Relaxed structures from a DFT study of Al(C2H5)I adsorbed on Al-terminated γ-TiAl(110)

They can include metastable forms and reference structures, such as a clean host or a free molecule. Learned potentials proposed many of the starting structures, and made any amorphous part.

A slab (Al49C2H5ITi36), relaxed in rev-vdW-DF2 with the first 48 atoms held:
93
Lattice="12.1905 0 0 -4.0635 11.2331 0 0 0 27.5" pbc="T T F"
Al 0 1.404 6
Al 4.064 1.404 6
Al 8.127 1.404 6
Al 0 4.212 6
Al 4.064 4.212 6
Al 8.127 4.212 6
Al 0 7.021 6
Al 4.064 7.021 6
Al 8.127 7.021 6
Al 0 9.829 6
Al 4.064 9.829 6
Al 8.127 9.829 6
Ti 2.032 0 7.404
Ti 6.095 0 7.404
Ti 10.159 0 7.404
Ti 2.032 2.808 7.404
Ti 6.095 2.808 7.404
Ti 10.159 2.808 7.404
Ti -2.032 5.617 7.404
Ti 2.032 5.617 7.404
Ti 6.095 5.617 7.404
Ti -2.032 8.425 7.404
Ti 2.032 8.425 7.404
Ti 6.095 8.425 7.404
Al 0 1.404 8.808
Al 4.064 1.404 8.808
Al 8.127 1.404 8.808
Al 0 4.212 8.808
Al 4.064 4.212 8.808
Al 8.127 4.212 8.808
Al 0 7.021 8.808
Al 4.064 7.021 8.808
Al 8.127 7.021 8.808
Al 0 9.829 8.808
Al 4.064 9.829 8.808
Al 8.127 9.829 8.808
Ti 2.032 0 10.212
Ti 6.095 0 10.212
Ti 10.159 0 10.212
Ti 2.032 2.808 10.212
Ti 6.095 2.808 10.212
Ti 10.159 2.808 10.212
Ti -2.032 5.617 10.212
Ti 2.032 5.617 10.212
Ti 6.095 5.617 10.212
Ti -2.032 8.425 10.212
Ti 2.032 8.425 10.212
Ti 6.095 8.425 10.212
Al 0.007 1.417 11.642
Al 4.059 1.41 11.646
Al 8.123 1.383 11.627
Al -0.006 4.216 11.639
Al 4.072 4.212 11.642
Al 8.127 4.201 11.608
Al -0.005 7.015 11.64
Al 4.066 7.01 11.623
Al 8.129 7.039 11.611
Al -0.001 9.825 11.642
Al 4.057 9.822 11.625
Al 8.134 9.845 11.631
Ti 6.138 2.788 13.025
Ti 10.114 2.801 13.026
Ti 2.053 5.613 13.021
Ti 6.167 5.615 13.011
Ti 10.074 5.626 13.02
Ti 6.123 8.431 13.009
Ti 2.037 11.208 13.05
Ti 6.085 11.232 13.04
Ti 2.035 0.026 13.065
Ti 2.032 2.847 13.104
Ti -2.048 8.435 13.051
Ti 2.018 8.389 13.057
Al -0.144 4.21 14.342
Al -0.03 1.421 14.365
Al 4.095 1.41 14.374
Al 8.124 1.389 14.365
Al 4.209 4.195 14.357
Al 8.12 4.201 14.362
Al -0.086 6.997 14.361
Al 4.183 6.962 14.412
Al 8.107 7.042 14.366
Al 0.005 9.819 14.383
Al 4.078 9.841 14.43
Al 8.108 9.846 14.367
Al 2.025 5.408 15.593
I 4.058 8.388 16.853
H 1.73 2.964 17.545
H 0.19 3.831 17.65
C 1.943 5.152 17.559
H 2.976 5.178 17.945
C 1.241 3.851 17.978
H 1.436 6.029 17.997
H 1.243 3.726 19.073

A slab (Al49C2H5ITi36), relaxed in rev-vdW-DF2 with the first 48 atoms held:
93
Lattice="12.1905 0 0 -4.0635 11.2331 0 0 0 27.5" pbc="T T F"
Al 0 1.404 6
Al 4.064 1.404 6
Al 8.127 1.404 6
Al 0 4.212 6
Al 4.064 4.212 6
Al 8.127 4.212 6
Al 0 7.021 6
Al 4.064 7.021 6
Al 8.127 7.021 6
Al 0 9.829 6
Al 4.064 9.829 6
Al 8.127 9.829 6
Ti 2.032 0 7.404
Ti 6.095 0 7.404
Ti 10.159 0 7.404
Ti 2.032 2.808 7.404
Ti 6.095 2.808 7.404
Ti 10.159 2.808 7.404
Ti -2.032 5.617 7.404
Ti 2.032 5.617 7.404
Ti 6.095 5.617 7.404
Ti -2.032 8.425 7.404
Ti 2.032 8.425 7.404
Ti 6.095 8.425 7.404
Al 0 1.404 8.808
Al 4.064 1.404 8.808
Al 8.127 1.404 8.808
Al 0 4.212 8.808
Al 4.064 4.212 8.808
Al 8.127 4.212 8.808
Al 0 7.021 8.808
Al 4.064 7.021 8.808
Al 8.127 7.021 8.808
Al 0 9.829 8.808
Al 4.064 9.829 8.808
Al 8.127 9.829 8.808
Ti 2.032 0 10.212
Ti 6.095 0 10.212
Ti 10.159 0 10.212
Ti 2.032 2.808 10.212
Ti 6.095 2.808 10.212
Ti 10.159 2.808 10.212
Ti -2.032 5.617 10.212
Ti 2.032 5.617 10.212
Ti 6.095 5.617 10.212
Ti -2.032 8.425 10.212
Ti 2.032 8.425 10.212
Ti 6.095 8.425 10.212
Al -0.004 1.39 11.64
Al 4.062 1.401 11.64
Al 8.13 1.422 11.629
Al -0.002 4.205 11.629
Al 4.06 4.202 11.635
Al 8.134 4.233 11.644
Al 0.005 7.024 11.631
Al 4.055 7.005 11.619
Al 0.001 9.835 11.633
Al 4.059 9.838 11.616
Al 8.123 9.815 11.637
Al 8.137 7.032 11.66
Ti 6.127 0.021 13.037
Ti 2.018 2.776 13.047
Ti 6.106 2.824 13.049
Ti 10.161 2.83 13.046
Ti 2.022 5.598 13.028
Ti 2.066 8.424 13.003
Ti 6.003 8.416 13.039
Ti 6.059 11.23 13.036
Ti -1.986 5.648 13.081
Ti 6.068 5.627 13.065
Ti -1.963 8.426 13.097
Ti -2.042 11.201 13.072
Al 8.031 9.821 14.32
Al -0.024 1.379 14.368
Al 4.081 1.399 14.361
Al 8.132 1.428 14.366
Al 0.018 4.191 14.359
Al 4.041 4.198 14.363
Al 8.133 4.245 14.374
Al 4.012 7.005 14.374
Al 8.068 7.046 14.368
Al 0.107 9.85 14.354
Al 4.041 9.835 14.368
Al 0.143 7.015 14.507
Al -2.007 8.528 15.742
H 2.269 0.09 17.199
I -0.025 6.992 17.239
H 8.406 9.741 17.163
C -2.767 9.366 17.386
C -1.9 10.508 17.935
H -2.897 8.574 18.144
H -0.886 10.16 18.189
H -2.334 10.947 18.849

A slab (Al49C2H5ITi36), relaxed in rev-vdW-DF2 with the first 48 atoms held:
93
Lattice="12.1905 0 0 -4.0635 11.2331 0 0 0 27.5" pbc="T T F"
Al 0 1.404 6
Al 4.064 1.404 6
Al 8.127 1.404 6
Al 0 4.212 6
Al 4.064 4.212 6
Al 8.127 4.212 6
Al 0 7.021 6
Al 4.064 7.021 6
Al 8.127 7.021 6
Al 0 9.829 6
Al 4.064 9.829 6
Al 8.127 9.829 6
Ti 2.032 0 7.404
Ti 6.095 0 7.404
Ti 10.159 0 7.404
Ti 2.032 2.808 7.404
Ti 6.095 2.808 7.404
Ti 10.159 2.808 7.404
Ti -2.032 5.617 7.404
Ti 2.032 5.617 7.404
Ti 6.095 5.617 7.404
Ti -2.032 8.425 7.404
Ti 2.032 8.425 7.404
Ti 6.095 8.425 7.404
Al 0 1.404 8.808
Al 4.064 1.404 8.808
Al 8.127 1.404 8.808
Al 0 4.212 8.808
Al 4.064 4.212 8.808
Al 8.127 4.212 8.808
Al 0 7.021 8.808
Al 4.064 7.021 8.808
Al 8.127 7.021 8.808
Al 0 9.829 8.808
Al 4.064 9.829 8.808
Al 8.127 9.829 8.808
Ti 2.032 0 10.212
Ti 6.095 0 10.212
Ti 10.159 0 10.212
Ti 2.032 2.808 10.212
Ti 6.095 2.808 10.212
Ti 10.159 2.808 10.212
Ti -2.032 5.617 10.212
Ti 2.032 5.617 10.212
Ti 6.095 5.617 10.212
Ti -2.032 8.425 10.212
Ti 2.032 8.425 10.212
Ti 6.095 8.425 10.212
Al 0.003 1.422 11.629
Al 4.06 1.39 11.64
Al 8.125 1.401 11.64
Al 0.007 4.233 11.644
Al 4.062 4.205 11.629
Al 8.124 4.202 11.635
Al 4.069 7.024 11.631
Al 8.119 7.005 11.62
Al -0.004 9.816 11.636
Al 4.064 9.835 11.633
Al 8.123 9.838 11.616
Al 0.011 7.032 11.659
Ti 10.191 0.021 13.037
Ti 2.034 2.83 13.046
Ti 6.082 2.776 13.047
Ti 10.17 2.824 13.049
Ti 6.085 5.598 13.029
Ti -2.123 8.416 13.038
Ti 6.13 8.424 13.004
Ti -2.068 11.231 13.036
Ti 2.077 5.648 13.081
Ti 10.132 5.627 13.065
Ti 2.099 8.426 13.097
Ti 2.021 11.202 13.071
Al -0.096 9.822 14.319
Al 0.004 1.428 14.366
Al 4.039 1.38 14.367
Al 8.145 1.399 14.361
Al 0.006 4.244 14.374
Al 4.081 4.192 14.359
Al 8.105 4.199 14.363
Al -0.058 7.046 14.368
Al 8.077 7.005 14.374
Al 4.17 9.85 14.354
Al 8.105 9.835 14.368
Al 4.205 7.015 14.507
Al 2.054 8.532 15.742
H 6.305 0.106 17.171
I 4.034 7.003 17.241
H 0.268 9.738 17.161
C 1.291 9.375 17.382
C 2.148 10.531 17.916
H 1.173 8.588 18.147
H 3.167 10.196 18.169
H 1.714 10.975 18.827

A slab (Al49C2H5ITi36), relaxed in rev-vdW-DF2 with the first 48 atoms held:
93
Lattice="12.1905 0 0 -4.0635 11.2331 0 0 0 27.5" pbc="T T F"
Al 0 1.404 6
Al 4.064 1.404 6
Al 8.127 1.404 6
Al 0 4.212 6
Al 4.064 4.212 6
Al 8.127 4.212 6
Al 0 7.021 6
Al 4.064 7.021 6
Al 8.127 7.021 6
Al 0 9.829 6
Al 4.064 9.829 6
Al 8.127 9.829 6
Ti 2.032 0 7.404
Ti 6.095 0 7.404
Ti 10.159 0 7.404
Ti 2.032 2.808 7.404
Ti 6.095 2.808 7.404
Ti 10.159 2.808 7.404
Ti -2.032 5.617 7.404
Ti 2.032 5.617 7.404
Ti 6.095 5.617 7.404
Ti -2.032 8.425 7.404
Ti 2.032 8.425 7.404
Ti 6.095 8.425 7.404
Al 0 1.404 8.808
Al 4.064 1.404 8.808
Al 8.127 1.404 8.808
Al 0 4.212 8.808
Al 4.064 4.212 8.808
Al 8.127 4.212 8.808
Al 0 7.021 8.808
Al 4.064 7.021 8.808
Al 8.127 7.021 8.808
Al 0 9.829 8.808
Al 4.064 9.829 8.808
Al 8.127 9.829 8.808
Ti 2.032 0 10.212
Ti 6.095 0 10.212
Ti 10.159 0 10.212
Ti 2.032 2.808 10.212
Ti 6.095 2.808 10.212
Ti 10.159 2.808 10.212
Ti -2.032 5.617 10.212
Ti 2.032 5.617 10.212
Ti 6.095 5.617 10.212
Ti -2.032 8.425 10.212
Ti 2.032 8.425 10.212
Ti 6.095 8.425 10.212
Al -0.004 1.414 11.616
Al 4.06 1.39 11.637
Al 8.128 1.41 11.635
Al 0.004 4.23 11.63
Al 4.059 4.198 11.639
Al 8.125 4.208 11.64
Al 0.007 7.041 11.645
Al 4.061 7.013 11.628
Al 8.124 7.009 11.634
Al 4.069 9.832 11.631
Al 8.119 9.813 11.619
Al 0.01 9.84 11.658
Ti 10.193 0 13.003
Ti 1.998 2.805 13.037
Ti 10.19 2.829 13.039
Ti -2.021 5.631 13.05
Ti 2.035 5.639 13.047
Ti 6.081 5.584 13.046
Ti 6.088 8.405 13.026
Ti -2.124 11.224 13.038
Ti 6.163 -0.001 13.096
Ti 6.084 2.776 13.071
Ti -2.061 8.434 13.063
Ti 2.077 8.457 13.085
Al 3.97 1.393 14.32
Al -0.021 1.41 14.368
Al 8.233 1.425 14.36
Al 0.005 4.236 14.366
Al 4.04 4.187 14.366
Al 8.143 4.207 14.363
Al 4.083 7 14.357
Al 8.104 7.006 14.363
Al 0.004 7.053 14.375
Al 8.076 9.813 14.374
Al -0.061 9.852 14.362
Al 4.213 9.821 14.506
Al 6.134 0.085 15.74
H 4.652 1.622 17.159
I 4.056 9.749 17.232
C 5.268 0.738 17.413
H -0.484 10.57 17.485
H 6.066 1.106 18.081
C 0.346 10.918 18.125
H 0.939 10.032 18.402
H 3.958 0.08 19.049

A slab (Al49C2H5ITi36), relaxed in rev-vdW-DF2 with the first 48 atoms held:
93
Lattice="12.1905 0 0 -4.0635 11.2331 0 0 0 27.5" pbc="T T F"
Al 0 1.404 6
Al 4.064 1.404 6
Al 8.127 1.404 6
Al 0 4.212 6
Al 4.064 4.212 6
Al 8.127 4.212 6
Al 0 7.021 6
Al 4.064 7.021 6
Al 8.127 7.021 6
Al 0 9.829 6
Al 4.064 9.829 6
Al 8.127 9.829 6
Ti 2.032 0 7.404
Ti 6.095 0 7.404
Ti 10.159 0 7.404
Ti 2.032 2.808 7.404
Ti 6.095 2.808 7.404
Ti 10.159 2.808 7.404
Ti -2.032 5.617 7.404
Ti 2.032 5.617 7.404
Ti 6.095 5.617 7.404
Ti -2.032 8.425 7.404
Ti 2.032 8.425 7.404
Ti 6.095 8.425 7.404
Al 0 1.404 8.808
Al 4.064 1.404 8.808
Al 8.127 1.404 8.808
Al 0 4.212 8.808
Al 4.064 4.212 8.808
Al 8.127 4.212 8.808
Al 0 7.021 8.808
Al 4.064 7.021 8.808
Al 8.127 7.021 8.808
Al 0 9.829 8.808
Al 4.064 9.829 8.808
Al 8.127 9.829 8.808
Ti 2.032 0 10.212
Ti 6.095 0 10.212
Ti 10.159 0 10.212
Ti 2.032 2.808 10.212
Ti 6.095 2.808 10.212
Ti 10.159 2.808 10.212
Ti -2.032 5.617 10.212
Ti 2.032 5.617 10.212
Ti 6.095 5.617 10.212
Ti -2.032 8.425 10.212
Ti 2.032 8.425 10.212
Ti 6.095 8.425 10.212
Al 4.068 1.39 11.619
Al 8.125 1.407 11.633
Al 0 4.2 11.637
Al 4.07 4.222 11.616
Al 8.127 4.217 11.635
Al -0.005 7.006 11.64
Al 4.068 7.032 11.629
Al 8.13 7.024 11.641
Al -0.005 9.818 11.632
Al 4.067 9.829 11.628
Al 8.127 9.842 11.646
Al -0.007 1.415 11.657
Ti 2.121 2.802 13.038
Ti 6.06 2.807 13.003
Ti 2.066 5.61 13.037
Ti 6.077 5.637 13.036
Ti 2.026 8.416 13.036
Ti 6.099 8.452 13.05
Ti 2.029 11.219 13.028
Ti 2.054 0.005 13.06
Ti 10.133 0.031 13.085
Ti 10.095 2.808 13.095
Ti 10.155 5.59 13.072
Ti -2.03 8.413 13.058
Al 0.088 4.204 14.318
Al 4.043 9.816 14.348
Al 0.066 1.427 14.365
Al 4.106 1.391 14.374
Al 4.089 4.22 14.367
Al 8.023 4.231 14.361
Al 0.014 6.997 14.364
Al 4.068 7.033 14.36
Al 8.11 7.024 14.371
Al 0.013 9.818 14.366
Al 8.134 9.849 14.381
Al 7.98 1.395 14.501
Al 10.12 2.886 15.741
H -0.618 4.46 17.148
I 8.157 1.301 17.229
C -1.216 3.566 17.409
H 0.499 2.198 17.493
C -0.336 2.536 18.13
H 10.169 3.922 18.074
H 11.279 1.642 18.416
H 0.107 2.949 19.05
